Relaxed structures: I41/a CaMoO4(001) on Fd-3m Si(110)

3 cells of CaMoO4(001) on 4 of Si(110), with [110] along [1-10]; the film is strained by +4.3% and −1.7% in the plane and −0.7% along its normal. The learned potential PET-MAD placed the film on the substrate, for up to three pairs of terminations. DFT then relaxed up to 6 Å on each side of the interface, with the rest of the substrate held and the rest of the film rigid, and the same atoms of each slab alone.

The interface (21 Ca, 8 H, 21 Mo, 84 O and 96 Si atoms), relaxed in r2SCAN+rVV10:
230
Lattice="-7.6806 0 0 -3.8403 -10.862 0 0 0 56" pbc="T T F"
H -7.673 -8.639 6.688
H -3.832 -8.639 6.688
H -9.589 -6.282 6.688
H -5.749 -6.282 6.688
H -7.673 -3.208 6.688
H -3.832 -3.208 6.688
H -5.749 -0.851 6.688
H -1.909 -0.851 6.688
Si -9.593 -10.842 7.903
Si -5.753 -10.842 7.903
Si -7.672 -9.507 7.904
Si -3.832 -9.507 7.904
Si -5.753 -5.411 7.903
Si -1.913 -5.411 7.903
Si -7.672 -4.076 7.904
Si -3.832 -4.076 7.904
Si -7.675 -8.139 9.804
Si -3.834 -8.139 9.804
Si -9.594 -6.785 9.802
Si -5.754 -6.785 9.802
Si -7.675 -2.708 9.804
Si -3.835 -2.708 9.804
Si -5.754 -1.354 9.802
Si -1.913 -1.354 9.802
Si -9.598 -10.858 11.717
Si -5.758 -10.858 11.717
Si -7.677 -9.503 11.716
Si -3.836 -9.503 11.716
Si -9.598 -5.427 11.717
Si -5.758 -5.427 11.717
Si -7.677 -4.072 11.716
Si -3.836 -4.072 11.716
Si -7.681 -8.146 13.631
Si -3.84 -8.146 13.631
Si -9.601 -6.789 13.631
Si -5.76 -6.789 13.631
Si -7.681 -2.716 13.631
Si -3.84 -2.716 13.631
Si -5.76 -1.358 13.631
Si -1.92 -1.358 13.631
Si -7.681 -9.504 15.551
Si -3.84 -9.504 15.551
Si -5.76 -5.431 15.551
Si -1.92 -5.431 15.551
Si -7.681 -4.073 15.551
Si -3.84 -4.073 15.551
Si -5.76 0 15.551
Si -1.92 0 15.551
Si -7.681 -8.146 17.471
Si -3.84 -8.146 17.471
Si -9.601 -6.789 17.471
Si -5.76 -6.789 17.471
Si -7.681 -2.716 17.471
Si -3.84 -2.716 17.471
Si -5.76 -1.358 17.471
Si -1.92 -1.358 17.471
Si -7.681 -9.504 19.391
Si -3.84 -9.504 19.391
Si -5.76 -5.431 19.391
Si -1.92 -5.431 19.391
Si -7.681 -4.073 19.391
Si -3.84 -4.073 19.391
Si -5.76 0 19.391
Si -1.92 0 19.391
Si -7.681 -8.146 21.311
Si -3.84 -8.146 21.311
Si -9.601 -6.789 21.311
Si -5.76 -6.789 21.311
Si -7.681 -2.716 21.311
Si -3.84 -2.716 21.311
Si -5.76 -1.358 21.311
Si -1.92 -1.358 21.311
Si -7.681 -9.504 23.232
Si -3.84 -9.504 23.232
Si -5.76 -5.431 23.232
Si -1.92 -5.431 23.232
Si -7.681 -4.073 23.232
Si -3.84 -4.073 23.232
Si -5.76 0 23.232
Si -1.92 0 23.232
Si -9.61 -6.845 25.125
Si -5.752 -6.832 25.139
Si -3.825 -2.658 25.117
Si -7.689 -2.644 25.119
Si -7.682 -8.183 25.169
Si -3.841 -8.213 25.173
Si -5.75 -1.304 25.211
Si -1.926 -1.29 25.193
Si -5.746 -5.328 26.934
Si -7.711 -4.081 26.942
Si -9.586 -5.466 27.002
Si -3.793 -4.07 26.96
Si -7.684 -9.491 27.149
Si -3.843 -9.517 27.144
Si -5.761 -0.037 27.248
Si -1.93 -0.025 27.217
Si -7.561 -7.89 28.91
Si -5.624 -6.572 28.865
Si -3.885 -8.098 28.982
Si -9.678 -6.702 29.003
Si -7.737 -3.066 29.026
Si -5.796 -1.718 28.988
Si -1.948 -1.651 28.986
Si -3.829 -3.125 29.08
O -7.079 -8.745 30.327
O -2.123 -5.655 30.331
O -5.609 -5.712 30.354
O -5.98 -1.105 30.58
O -1.812 -1.005 30.552
O -9.635 -9.328 30.864
Mo -3.911 -5.208 31.19
Mo -7.728 -1.646 31.311
Ca -7.77 -5.176 31.506
Ca -4.035 -8.921 31.748
Ca -3.91 -1.593 31.672
Mo -8.216 -8.941 31.757
O -4.385 -3.841 32.209
O -3.641 -6.67 32.255
O -7.429 -3.02 32.384
O -8.254 -7.308 32.486
O -0.299 -0.219 32.479
O -7.493 -10.339 32.603
O -5.64 -8.452 33.342
O -1.731 -4.798 33.275
O -9.895 -9.206 33.416
O -6.298 -5.591 33.357
O -2.377 -2.011 33.354
O -5.47 -1.291 33.451
Ca -9.835 -6.965 34.247
Ca -5.798 -10.697 34.272
Mo -5.943 -7.014 34.342
Ca -5.889 -3.446 34.263
Mo -2.037 -3.429 34.349
Mo -9.692 -10.712 34.396
O -4.429 -6.683 35.233
O -3.545 -3.789 35.235
O -7.396 -7.365 35.302
O -8.226 -3.088 35.266
O -7.361 -0.137 35.293
O -8.245 -10.373 35.36
O -5.44 -9.186 36.125
O -10.186 -8.517 36.13
O -9.281 -5.566 36.125
O -6.346 -4.896 36.13
O -5.44 -1.945 36.125
O -2.506 -1.275 36.13
Ca -7.817 -8.853 37.115
Mo -3.974 -8.853 37.079
Mo -7.815 -5.232 37.079
Ca -3.976 -5.232 37.115
Ca -7.817 -1.611 37.115
Mo -3.974 -1.611 37.079
O -11.305 -10.282 38.077
O -4.33 -7.424 38.077
O -7.465 -6.661 38.077
O -8.171 -3.804 38.077
O -3.625 -3.04 38.077
O -4.33 -0.183 38.077
O -6.253 -9.236 38.936
O -9.383 -8.471 38.935
O -2.413 -5.615 38.936
O -5.543 -4.851 38.935
O -6.253 -1.994 38.936
O -1.703 -1.23 38.935
Ca -9.735 -10.665 39.898
Mo -5.895 -10.664 39.933
Mo -9.736 -7.043 39.933
Ca -5.895 -7.044 39.898
Mo -5.896 -3.422 39.933
Ca -2.055 -3.423 39.898
O -4.426 -10.328 40.882
O -3.521 -7.377 40.889
O -8.266 -6.707 40.882
O -7.361 -3.757 40.889
O -4.426 -3.086 40.882
O -3.521 -0.136 40.889
O -9.281 -9.186 41.736
O -6.346 -8.517 41.741
O -5.44 -5.566 41.736
O -2.506 -4.896 41.741
O -1.6 -1.945 41.736
O -6.346 -1.275 41.741
Mo -7.815 -8.853 42.691
Ca -3.976 -8.853 42.726
Ca -7.817 -5.232 42.726
Mo -3.974 -5.232 42.691
Mo -7.815 -1.611 42.691
Ca -3.976 -1.611 42.726
O -7.465 -10.282 43.688
O -8.171 -7.424 43.688
O -3.625 -6.661 43.688
O -4.33 -3.804 43.688
O -7.465 -3.04 43.688
O -0.49 -0.183 43.688
O -10.056 -9.252 44.576
O -5.581 -8.453 44.574
O -6.216 -5.632 44.576
O -1.74 -4.832 44.574
O -2.376 -2.011 44.576
O -5.581 -1.211 44.574
Ca -5.898 -10.664 45.542
Ca -9.739 -7.043 45.542
Ca -5.898 -3.423 45.542
Mo -9.738 -10.663 45.593
Mo -5.898 -7.043 45.593
Mo -2.057 -3.422 45.593
O -8.195 -10.389 46.473
O -7.439 -7.316 46.475
O -4.355 -6.768 46.473
O -3.599 -3.696 46.475
O -8.195 -3.147 46.473
O -7.439 -0.075 46.475
O -5.567 -9.095 47.384
O -10.067 -8.607 47.389
O -9.407 -5.475 47.384
O -6.227 -4.987 47.389
O -5.567 -1.854 47.384
O -2.387 -1.366 47.389
Ca -7.819 -8.853 48.217
Mo -3.978 -8.852 48.243
Mo -7.818 -5.231 48.243
Ca -3.979 -5.232 48.217
Ca -7.819 -1.611 48.217
Mo -3.978 -1.611 48.243
O -3.808 -10.275 49.241
O -4.147 -7.43 49.242
O -7.648 -6.654 49.241
O -7.988 -3.809 49.242
O -3.808 -3.033 49.241
O -4.148 -0.189 49.242

The strained slab of I41/a CaMoO4(001) alone (21 Ca, 21 Mo and 84 O atoms), relaxed in r2SCAN+rVV10:
126
Lattice="-7.6806 0 0 -3.8403 -10.862 0 0 0 32" pbc="T T F"
O -9.239 -9.049 6.664
O -6.375 -8.58 6.663
O -5.399 -5.428 6.664
O -2.535 -4.96 6.663
O -1.559 -1.807 6.664
O -6.375 -1.339 6.663
Mo -7.807 -8.816 7.634
Mo -3.966 -5.195 7.634
Mo -7.807 -1.574 7.634
Ca -3.965 -8.817 7.707
Ca -7.806 -5.196 7.707
Ca -3.965 -1.576 7.707
O -7.487 -10.338 8.557
O -8.126 -7.295 8.56
O -3.646 -6.717 8.557
O -4.285 -3.675 8.56
O -7.487 -3.096 8.557
O -0.445 -0.054 8.56
O -10.028 -9.185 9.453
O -5.582 -8.449 9.451
O -6.188 -5.565 9.453
O -1.741 -4.828 9.451
O -2.348 -1.944 9.453
O -5.582 -1.208 9.451
Mo -9.723 -10.628 10.447
Ca -5.885 -10.628 10.38
Ca -9.725 -7.007 10.38
Mo -5.882 -7.007 10.447
Ca -5.885 -3.386 10.38
Mo -2.042 -3.386 10.447
O -8.244 -10.297 11.38
O -7.357 -7.338 11.384
O -4.404 -6.677 11.38
O -3.517 -3.718 11.384
O -8.244 -3.056 11.38
O -7.357 -0.097 11.384
O -5.427 -9.153 12.235
O -10.173 -8.484 12.24
O -9.267 -5.533 12.235
O -6.333 -4.863 12.24
O -5.427 -1.912 12.235
O -2.492 -1.242 12.24
Ca -7.803 -8.82 13.225
Mo -3.961 -8.82 13.19
Mo -7.801 -5.199 13.19
Ca -3.963 -5.199 13.225
Ca -7.803 -1.579 13.225
Mo -3.961 -1.578 13.19
O -11.292 -10.249 14.188
O -4.317 -7.391 14.188
O -7.452 -6.628 14.188
O -8.157 -3.771 14.188
O -3.611 -3.007 14.188
O -4.317 -0.15 14.188
O -6.24 -9.203 15.047
O -9.37 -8.438 15.045
O -2.399 -5.582 15.047
O -5.53 -4.818 15.045
O -6.24 -1.961 15.047
O -1.689 -1.197 15.045
Ca -9.722 -10.632 16.009
Mo -5.882 -10.631 16.044
Mo -9.722 -7.01 16.044
Ca -5.882 -7.011 16.009
Mo -5.882 -3.389 16.044
Ca -2.041 -3.39 16.009
O -4.412 -10.295 16.993
O -3.507 -7.344 16.999
O -8.253 -6.674 16.993
O -7.348 -3.724 16.999
O -4.412 -3.053 16.993
O -3.507 -0.103 16.999
O -9.267 -9.153 17.847
O -5.427 -5.533 17.847
O -1.587 -1.912 17.847
O -6.332 -8.484 17.852
O -2.492 -4.863 17.852
O -6.332 -1.242 17.852
Mo -7.801 -8.82 18.801
Ca -3.963 -8.82 18.837
Ca -7.803 -5.199 18.837
Mo -3.961 -5.199 18.801
Mo -7.801 -1.578 18.801
Ca -3.963 -1.579 18.837
O -7.452 -10.249 19.799
O -8.157 -7.391 19.799
O -3.611 -6.628 19.799
O -4.317 -3.771 19.799
O -7.452 -3.007 19.799
O -0.477 -0.15 19.799
O -10.043 -9.22 20.686
O -5.567 -8.42 20.685
O -6.203 -5.599 20.686
O -1.727 -4.799 20.685
O -2.362 -1.978 20.686
O -5.567 -1.178 20.685
Mo -9.724 -10.63 21.704
Ca -5.885 -10.631 21.652
Ca -9.725 -7.01 21.652
Mo -5.884 -7.01 21.704
Ca -5.885 -3.39 21.652
Mo -2.044 -3.389 21.704
O -8.182 -10.356 22.584
O -7.426 -7.283 22.585
O -4.342 -6.735 22.584
O -3.586 -3.663 22.585
O -8.182 -3.114 22.584
O -7.426 -0.042 22.585
O -5.553 -9.062 23.495
O -10.054 -8.574 23.5
O -9.394 -5.442 23.495
O -6.213 -4.954 23.5
O -5.553 -1.821 23.495
O -2.373 -1.333 23.5
Ca -7.806 -8.82 24.328
Ca -3.966 -5.199 24.328
Ca -7.806 -1.579 24.328
Mo -3.964 -8.819 24.354
Mo -7.805 -5.198 24.354
Mo -3.964 -1.578 24.354
O -3.795 -10.242 25.352
O -4.134 -7.397 25.353
O -7.635 -6.621 25.352
O -7.974 -3.776 25.353
O -3.795 -3.001 25.352
O -4.134 -0.156 25.353
